Relaxed structures: Eu on CdZnTe2(110)

The contact is strained to fit the semiconductor's face, in one or more orientations, and the learned potential PET-MAD chose the terminations. DFT then relaxed each cell, with the semiconductor's middle held.

A periodic cell with two interfaces (Cd11Eu20Te30Zn12), relaxed in r2SCAN:
73
Lattice="4.4678 6.3763 0 -4.4678 6.3763 0 -4.6127 -1.4688 45.5065" pbc="T T T"
Zn -4.468 6.376 1.117
Zn 0 6.376 1.117
Te -2.234 7.841 1.117
Te 2.234 7.841 1.117
Cd -2.234 3.188 3.351
Te 0 4.912 3.351
Cd -2.234 9.565 3.351
Te 0 11.288 3.351
Zn -4.468 6.376 5.585
Zn 0 6.376 5.585
Te -2.234 7.841 5.585
Te 2.234 7.841 5.585
Te 0.033 4.907 7.819
Te -0.002 11.261 7.789
Cd -2.227 3.179 7.853
Cd -2.209 9.469 7.952
Zn 0.039 6.788 9.651
Zn -4.516 6.187 10.113
Te -2.162 1.57 10.154
Te -2.236 7.884 10.343
Cd -0.458 11.076 12.212
Eu -0.138 1.954 12.811
Te 1.229 4.781 13.69
Zn -0.907 7.179 13.693
Te -3.242 3.01 13.895
Te -4.216 7.197 15.839
Eu -1.71 4.991 15.896
Eu -1.618 9.372 15.893
Eu 1.571 7.038 16.035
Te 0.771 4.467 18.149
Te -3.688 3.571 18.177
Eu -3.824 7.282 19.036
Eu 0.392 7.226 19.857
Eu -1.526 10.514 20.532
Eu -1.555 4.005 20.554
Eu -2.112 7.278 22.69
Eu -1.664 0.897 22.755
Eu -4.003 4.01 23.944
Eu 0.532 4.184 23.905
Eu -4.347 7.26 26.043
Eu -0.348 7.234 26.11
Eu -2.304 4.235 28.009
Eu -2.358 10.532 27.989
Te -2.31 1.017 28.089
Eu -0.162 7.368 30.303
Te -4.577 4.188 30.377
Te -0.099 4.179 30.439
Eu -4.581 7.378 30.425
Te -2.436 0.965 32.587
Te -2.302 7.333 32.644
Eu -2.387 4.143 32.832
Eu -6.765 4.16 32.85
Zn -4.576 6.336 34.502
Te -4.59 10.137 35.308
Cd -2.126 1.614 35.439
Te -4.566 3.307 35.446
Cd -2.546 8.054 35.485
Zn -4.607 4.815 37.637
Zn -0.136 4.93 37.698
Te -6.814 6.348 37.71
Te -2.397 6.351 37.707
Cd -2.379 1.719 39.922
Te -4.613 3.443 39.922
Cd -2.379 8.096 39.922
Te -4.613 9.819 39.922
Zn -4.613 4.907 42.156
Zn -0.145 4.907 42.156
Te -6.847 6.372 42.156
Te -2.379 6.372 42.156
Cd -2.379 1.719 44.39
Te -4.613 3.443 44.39
Cd -2.379 8.096 44.39
Te -4.613 9.819 44.39
